Relaxed structures: Fm-3m ScS(100) on Fm-3m LuS(100)

1 cell of ScS(100) on 1 of LuS(100), with [01-1] along [011]; the film is strained by +2.6% and +2.6% in the plane and −0.6% along its normal. The learned potential PET-MAD placed the film on the substrate, for up to three pairs of terminations. DFT then relaxed up to 6 Å on each side of the interface, with the rest of the substrate held and the rest of the film rigid, and the same atoms of each slab alone.

The interface (5 Lu, 10 S and 5 Sc atoms), relaxed in r2SCAN+rVV10:
20
Lattice="3.7756 0 0 0 3.7756 0 0 0 38.4" pbc="T T F"
S 1.89 1.886 7.245
Lu 0.002 3.773 7.566
S 0 0.001 10.129
Lu 1.888 1.888 10.069
Lu 0 0 12.765
S 1.888 1.888 12.765
S 3.773 0.003 15.418
Lu 1.885 1.89 15.424
Lu 3.771 0.004 18.056
S 1.884 1.892 18.104
S 3.77 0.005 20.7
Sc 1.883 1.893 20.723
Sc 3.77 0.006 23.274
S 1.882 1.894 23.283
S 3.77 0.006 25.857
Sc 1.882 1.894 25.857
S 1.883 1.891 28.389
Sc 3.774 0.005 28.457
Sc 1.884 1.89 30.841
S 3.772 0.003 31.117

The slab of Fm-3m LuS(100) alone (5 Lu and 5 S atoms), relaxed in r2SCAN+rVV10:
10
Lattice="3.7756 0 0 0 3.7756 0 0 0 25.6" pbc="T T F"
S 1.89 1.886 7.283
Lu 0.002 3.773 7.604
Lu 1.888 1.888 10.106
S 0 0.001 10.167
Lu 0 0 12.802
S 1.888 1.888 12.802
S 3.773 0 15.411
Lu 1.885 1.888 15.501
Lu 3.772 0 17.924
S 1.884 1.888 18.292

The strained slab of Fm-3m ScS(100) alone (5 S and 5 Sc atoms), relaxed in r2SCAN+rVV10:
10
Lattice="3.7756 0 0 0 3.7756 0 0 0 24" pbc="T T F"
S 3.768 0.013 6.718
Sc 1.88 1.901 7.031
Sc 3.768 0.014 9.379
S 1.881 1.902 9.468
S 3.767 0.017 12.004
Sc 1.879 1.905 12.004
S 1.879 1.902 14.536
Sc 3.771 0.016 14.605
Sc 1.881 1.901 16.989
S 3.769 0.013 17.264
